Relaxed structures: Pbcn Mo2C(101) on I4/mmm Ba2PbO4(112)

1 cell of Mo2C(101) on 1 of Ba2PbO4(112), with [010] along [1-10]; the film is strained by +3.7% and +0.8% in the plane and −1.6% along its normal. The learned potential PET-MAD placed the film on the substrate, for up to three pairs of terminations. DFT then relaxed up to 6 Å on each side of the interface, with the rest of the substrate held and the rest of the film rigid, and the same atoms of each slab alone.

The interface (14 Ba, 14 C, 28 Mo, 28 O and 7 Pb atoms), relaxed in r2SCAN+rVV10:
91
Lattice="6.0957 0 0 0 7.2901 0 0 0 44.8" pbc="T T F"
O 3.908 0.855 6.816
O 0.308 6.028 6.823
Ba 2.893 5.891 7.077
Pb 5.831 0.521 7.661
O 0.144 2.336 8.611
Ba 2.934 2.063 8.825
O 1.6 7.07 9.108
O 4.742 6.986 9.337
O 3.045 4.48 9.572
Ba 0.035 4.708 9.666
Pb 3.054 6.397 10.564
Ba 0.02 0.811 11.403
O 3.046 1.068 11.485
O 1.524 5.734 11.96
O 4.572 5.734 11.96
O 0 3.134 12.441
Ba 3.048 3.355 12.543
Pb 0 5.097 13.344
Ba 3.048 6.839 14.146
O 0 7.06 14.248
O 1.524 4.46 14.729
O 4.572 4.46 14.729
O 3.048 1.86 15.209
Ba 0 2.081 15.311
Pb 3.048 3.823 16.113
Ba 0 5.564 16.915
O 3.048 5.786 17.016
O 1.524 3.186 17.497
O 4.572 3.186 17.497
O 0 0.586 17.978
Ba 3.048 0.807 18.08
Pb 0 2.549 18.882
Ba 3.048 4.29 19.683
O 0 4.511 19.785
O 4.585 1.831 20.263
O 1.491 1.951 20.35
Ba 0.061 6.872 20.737
O 2.863 6.497 20.816
Pb 3.061 1.233 21.672
Ba 6.027 2.998 22.444
O 3.302 3.319 22.606
O 4.643 0.478 23.055
O 1.494 0.682 23.191
Ba 3.043 5.608 23.628
O 0.53 4.924 24.276
Pb 0.02 7.24 24.638
Ba 2.996 2.047 24.979
O 5.172 3.009 25.685
O 3.392 6.89 25.992
Mo 0.207 4.478 26.264
Mo 5.098 6.704 27.209
C 1.965 4.593 27.332
C 0.508 0.908 27.416
Mo 2.032 6.732 27.432
Mo 5.182 2.455 27.748
Mo 1.794 2.56 28.008
Mo 3.399 4.828 28.929
Mo 0.416 4.856 28.935
C 3.573 2.684 29.138
C 4.972 6.308 29.212
Mo 0.383 0.503 29.544
Mo 3.476 0.565 29.468
Mo 1.98 2.819 30.639
Mo 5.036 2.832 30.629
C 1.998 0.682 30.948
C 0.445 4.306 30.957
Mo 1.97 5.821 31.193
Mo 5.047 5.815 31.245
Mo 0.426 0.821 32.365
Mo 3.495 0.811 32.418
C 5.024 2.324 32.665
C 3.481 5.973 32.664
Mo 3.493 3.842 32.904
Mo 0.425 3.825 32.959
Mo 2.016 6.108 34.145
Mo 5.055 6.124 34.051
C 0.474 0.303 34.377
C 1.983 3.969 34.39
Mo 1.961 1.849 34.637
Mo 5.048 1.786 34.668
Mo 0.402 4.229 35.866
Mo 3.506 4.172 35.872
C 3.516 1.987 36.091
C 4.992 5.666 36.18
Mo 3.519 7.112 36.246
Mo 0.383 7.164 36.382
Mo 5.263 2.253 37.264
Mo 1.98 1.917 37.413
Mo 1.965 5.047 37.721
C 2.05 7.136 37.728
C 0.641 3.503 37.927

The slab of I4/mmm Ba2PbO4(112) alone (14 Ba, 28 O and 7 Pb atoms), relaxed in r2SCAN+rVV10:
49
Lattice="6.0957 0 0 0 7.2901 0 0 0 32" pbc="T T F"
O 3.908 0.855 6.703
O 0.308 6.028 6.71
Ba 2.893 5.891 6.964
Pb 5.831 0.521 7.548
O 0.144 2.336 8.497
Ba 2.934 2.063 8.712
O 1.6 7.07 8.995
O 4.742 6.986 9.223
O 3.045 4.48 9.459
Ba 0.035 4.708 9.553
Pb 3.054 6.397 10.451
Ba 0.02 0.811 11.289
O 3.046 1.068 11.372
O 1.524 5.734 11.846
O 4.572 5.734 11.846
O 0 3.134 12.327
Ba 3.048 3.355 12.429
Pb 0 5.097 13.231
Ba 3.048 6.839 14.032
O 0 7.06 14.134
O 1.524 4.46 14.615
O 4.572 4.46 14.615
O 3.048 1.86 15.096
Ba 0 2.081 15.198
Pb 3.048 3.823 15.999
Ba 0 5.564 16.801
O 3.048 5.786 16.903
O 1.524 3.186 17.384
O 4.572 3.186 17.384
O 0 0.586 17.865
Ba 3.048 0.807 17.966
Pb 0 2.549 18.768
Ba 3.048 4.29 19.57
O 0 4.511 19.672
O 4.522 1.943 20.123
O 1.501 1.928 20.197
O 3.041 6.593 20.605
Ba 0.032 6.846 20.711
Pb 3.054 1.26 21.546
Ba 0.031 2.946 22.448
O 3.063 3.166 22.561
O 4.736 0.661 22.755
O 1.601 0.571 22.983
Ba 2.951 5.593 23.28
O 0.157 5.338 23.45
Pb 5.85 7.148 24.412
Ba 2.905 1.744 25.029
O 0.299 1.653 25.231
O 3.954 6.784 25.287

The strained slab of Pbcn Mo2C(101) alone (14 C and 28 Mo atoms), relaxed in r2SCAN+rVV10:
42
Lattice="6.0957 0 0 0 7.2901 0 0 0 25.6" pbc="T T F"
Mo 0.015 4.449 7.072
C 0.525 0.872 7.784
C 1.915 4.52 7.855
Mo 5.157 6.686 7.867
Mo 1.977 6.683 8.067
Mo 1.82 2.437 8.428
Mo 5.259 2.365 8.474
Mo 3.461 4.702 9.34
Mo 0.427 4.726 9.503
C 3.51 2.588 9.694
C 4.992 6.24 9.804
Mo 3.445 0.438 9.946
Mo 0.458 0.409 10.06
Mo 2.007 2.701 11.206
Mo 5.028 2.74 11.168
C 2.022 0.57 11.493
C 0.469 4.181 11.524
Mo 1.991 5.721 11.762
Mo 5.055 5.678 11.794
Mo 0.437 0.716 12.918
Mo 3.507 0.706 12.971
C 5.035 2.219 13.218
C 3.492 5.868 13.217
Mo 0.437 3.72 13.512
Mo 3.505 3.737 13.457
Mo 5.066 6.019 14.604
Mo 2.028 6.003 14.698
C 0.485 0.198 14.93
C 1.994 3.864 14.943
Mo 1.972 1.744 15.19
Mo 5.06 1.681 15.221
Mo 0.414 4.124 16.419
Mo 3.517 4.067 16.425
C 3.528 1.882 16.644
C 5.003 5.561 16.733
Mo 3.531 7.007 16.799
Mo 0.394 7.059 16.935
Mo 5.275 2.148 17.817
Mo 1.992 1.812 17.966
Mo 1.976 4.942 18.274
C 2.062 7.031 18.281
C 0.653 3.398 18.48

The interface (14 Ba, 14 C, 28 Mo, 28 O and 7 Pb atoms), relaxed in r2SCAN+rVV10:
91
Lattice="6.0957 0 0 0 7.2901 0 0 0 44.8" pbc="T T F"
O 3.908 0.855 6.793
O 0.308 6.028 6.8
Ba 2.893 5.891 7.054
Pb 5.831 0.521 7.638
O 0.144 2.336 8.588
Ba 2.934 2.063 8.802
O 1.6 7.07 9.085
O 4.742 6.986 9.313
O 3.045 4.48 9.549
Ba 0.035 4.708 9.643
Pb 3.054 6.397 10.541
Ba 0.02 0.811 11.38
O 3.046 1.068 11.462
O 1.524 5.734 11.937
O 4.572 5.734 11.937
O 0 3.134 12.417
Ba 3.048 3.355 12.519
Pb 0 5.097 13.321
Ba 3.048 6.839 14.122
O 0 7.06 14.224
O 1.524 4.46 14.705
O 4.572 4.46 14.705
O 3.048 1.86 15.186
Ba 0 2.081 15.288
Pb 3.048 3.823 16.09
Ba 0 5.564 16.891
O 3.048 5.786 16.993
O 1.524 3.186 17.474
O 4.572 3.186 17.474
O 0 0.586 17.955
Ba 3.048 0.807 18.057
Pb 0 2.549 18.858
Ba 3.048 4.29 19.66
O 0 4.511 19.762
O 4.563 1.864 20.247
O 1.518 1.927 20.3
O 2.943 6.54 20.917
Ba 0.032 6.84 20.863
Pb 3.05 1.297 21.685
Ba 6.084 3.106 22.301
O 3.193 3.35 22.521
O 4.607 0.694 23.13
O 1.476 0.913 23.282
O 0.272 5.438 23.266
Ba 2.994 5.637 23.545
Pb 0.008 7.158 24.517
Ba 3.155 2.072 24.991
O 3.131 6.923 26.002
O 3.301 4.111 26.421
Mo 4.787 6.856 27.169
C 0.216 5.45 27.263
C 1.636 1.821 27.399
Mo 1.688 7.071 27.362
Mo 1.561 3.869 27.733
Mo 4.695 4.154 27.78
Mo 6.054 1.772 28.73
Mo 3.024 1.691 29.01
C 4.618 0.2 29.069
C 3.092 3.828 29.143
Mo 0.057 5.981 29.44
Mo 3.109 6.013 29.402
Mo 4.676 3.684 30.515
Mo 1.593 3.697 30.604
C 0.06 2.172 30.767
C 1.61 5.825 30.857
Mo 4.699 0.648 31.135
Mo 1.595 0.689 31.107
Mo 0.047 5.672 32.262
Mo 3.116 5.681 32.315
C 3.102 0.519 32.56
C 4.645 4.168 32.562
Mo 3.115 2.65 32.8
Mo 0.046 2.667 32.855
Mo 1.609 0.366 34.017
Mo 4.666 0.362 33.983
C 1.619 2.516 34.24
C 0.077 6.184 34.303
Mo 1.569 4.636 34.53
Mo 4.673 4.695 34.572
Mo 0.094 2.365 35.704
Mo 3.061 2.346 35.776
C 4.625 0.855 36.009
C 3.09 4.5 35.998
Mo 3.102 6.624 36.202
Mo 6.094 6.599 36.34
Mo 4.794 4.194 37.191
Mo 1.491 4.469 37.328
Mo 1.625 1.335 37.697
C 1.641 6.548 37.666
Mo 4.7 1.578 37.846
C 0.209 2.893 37.953

The strained slab of Pbcn Mo2C(101) alone (14 C and 28 Mo atoms), relaxed in r2SCAN+rVV10:
42
Lattice="6.0957 0 0 0 7.2901 0 0 0 24" pbc="T T F"
C 0.228 5.426 6.569
Mo 4.653 6.684 6.712
C 1.634 1.799 6.845
Mo 1.59 7.018 6.886
Mo 1.492 3.831 7.191
Mo 4.826 4.103 7.374
Mo 6.076 1.697 8.225
Mo 3.105 1.701 8.307
C 4.618 0.157 8.535
C 3.07 3.816 8.525
Mo 0.092 5.963 8.816
Mo 3.057 5.961 8.79
Mo 4.634 3.617 9.97
Mo 1.59 3.67 10.015
C 0.056 2.148 10.236
C 1.604 5.794 10.312
Mo 4.666 0.631 10.569
Mo 1.589 0.651 10.556
Mo 0.031 5.653 11.704
Mo 3.101 5.663 11.757
C 3.087 0.501 12.002
C 4.63 4.15 12.004
Mo 3.099 2.632 12.242
Mo 0.031 2.649 12.297
Mo 4.651 0.344 13.425
Mo 1.593 0.348 13.459
C 1.603 2.498 13.682
C 0.061 6.166 13.745
Mo 1.554 4.618 13.972
Mo 4.657 4.677 14.014
Mo 0.078 2.347 15.146
Mo 3.045 2.328 15.218
C 3.075 4.482 15.439
C 4.61 0.836 15.451
Mo 3.086 6.606 15.644
Mo 6.079 6.58 15.782
Mo 4.778 4.176 16.633
Mo 1.476 4.451 16.77
Mo 1.61 1.317 17.139
C 1.625 6.529 17.108
Mo 4.684 1.56 17.287
C 0.194 2.875 17.395

The interface (14 Ba, 14 C, 28 Mo, 28 O and 7 Pb atoms), relaxed in r2SCAN+rVV10:
91
Lattice="6.0957 0 0 0 7.2901 0 0 0 44.8" pbc="T T F"
O 3.908 0.855 6.683
O 0.308 6.028 6.69
Ba 2.893 5.891 6.944
Pb 5.831 0.521 7.529
O 0.144 2.336 8.478
Ba 2.934 2.063 8.693
O 1.6 7.07 8.976
O 4.742 6.986 9.204
O 3.045 4.48 9.439
Ba 0.035 4.708 9.534
Pb 3.054 6.397 10.431
Ba 0.02 0.811 11.27
O 3.046 1.068 11.352
O 1.524 5.734 11.827
O 4.572 5.734 11.827
O 0 3.134 12.308
Ba 3.048 3.355 12.41
Pb 0 5.097 13.211
Ba 3.048 6.839 14.013
O 0 7.06 14.115
O 1.524 4.46 14.596
O 4.572 4.46 14.596
O 3.048 1.86 15.077
Ba 0 2.081 15.178
Pb 3.048 3.823 15.98
Ba 0 5.564 16.782
O 3.048 5.786 16.884
O 1.524 3.186 17.364
O 4.572 3.186 17.364
O 0 0.586 17.845
Ba 3.048 0.807 17.947
Pb 0 2.549 18.749
Ba 3.048 4.29 19.55
O 0 4.511 19.652
O 4.562 1.897 20.139
O 1.535 1.895 20.157
Ba 0.028 6.854 20.666
O 3.061 6.595 20.77
Pb 3.058 1.303 21.582
Ba 6.058 3.104 22.292
O 3.127 3.308 22.354
O 0.418 5.497 22.867
O 4.575 0.71 23.093
O 1.524 0.953 23.16
Ba 3.099 5.585 23.371
Pb 0.075 7.047 24.278
Ba 3.046 2.034 25.004
O 4.854 3.919 25.042
O 3.59 6.783 25.832
Mo 5.576 3.695 26.694
C 0.884 5.195 26.855
C 5.564 1.627 26.957
Mo 5.504 6.79 27.059
Mo 2.345 6.508 27.238
Mo 1.163 1.502 28.238
C 2.635 3.012 28.446
Mo 4.211 1.623 28.494
C 4.118 6.724 28.535
Mo 4.101 4.529 28.788
Mo 1.177 4.482 28.866
Mo 2.6 6.86 29.96
Mo 5.657 6.881 30.015
C 1.083 1.085 30.244
C 5.645 4.74 30.228
Mo 5.637 2.6 30.515
Mo 2.545 2.589 30.588
Mo 1.109 4.914 31.67
Mo 4.153 4.871 31.729
C 4.161 2.741 31.994
C 2.618 6.382 31.996
Mo 4.148 0.609 32.234
Mo 1.121 0.592 32.289
Mo 2.599 2.913 33.406
Mo 5.673 2.877 33.438
C 5.646 0.729 33.694
C 1.09 4.401 33.677
Mo 2.606 5.855 34.027
Mo 5.651 5.884 33.997
Mo 1.113 0.874 35.117
Mo 4.244 0.871 35.249
C 2.681 2.359 35.389
C 4.14 6.002 35.506
Mo 1.093 3.833 35.671
Mo 4.221 3.875 35.791
Mo 5.801 6.143 36.772
Mo 2.451 6.231 36.769
Mo 5.667 1.896 37.176
C 1.057 0.427 37.333
Mo 2.5 1.911 37.32
C 5.656 4.076 37.327
Mo 1.423 4.176 38.092

The strained slab of Pbcn Mo2C(101) alone (14 C and 28 Mo atoms), relaxed in r2SCAN+rVV10:
42
Lattice="6.0957 0 0 0 7.2901 0 0 0 25.6" pbc="T T F"
C 0.867 5.244 7.11
C 5.589 1.529 7.329
Mo 5.691 3.625 7.391
Mo 5.633 6.768 7.627
Mo 2.393 6.445 7.756
Mo 1.164 1.511 8.664
Mo 4.108 1.55 8.776
C 2.623 3.019 8.877
C 4.125 6.673 8.937
Mo 1.13 4.462 9.125
Mo 4.089 4.508 9.159
Mo 5.633 6.84 10.412
Mo 2.611 6.908 10.366
C 5.637 4.706 10.638
C 1.06 1.069 10.653
Mo 5.641 2.595 10.922
Mo 2.55 2.569 10.99
Mo 1.115 4.872 12.063
Mo 4.148 4.844 12.15
C 4.158 2.723 12.389
C 2.615 6.365 12.391
Mo 4.145 0.592 12.629
Mo 1.118 0.575 12.684
Mo 2.596 2.896 13.801
Mo 5.67 2.86 13.833
C 5.643 0.712 14.089
C 1.087 4.384 14.072
Mo 2.603 5.838 14.422
Mo 5.647 5.867 14.392
Mo 1.11 0.857 15.512
Mo 4.24 0.854 15.644
C 2.678 2.342 15.784
C 4.137 5.985 15.901
Mo 1.09 3.815 16.066
Mo 4.218 3.858 16.186
Mo 5.797 6.126 17.167
Mo 2.448 6.214 17.164
Mo 5.664 1.879 17.571
C 1.054 0.409 17.728
Mo 2.497 1.894 17.715
C 5.653 4.059 17.722
Mo 1.42 4.159 18.487
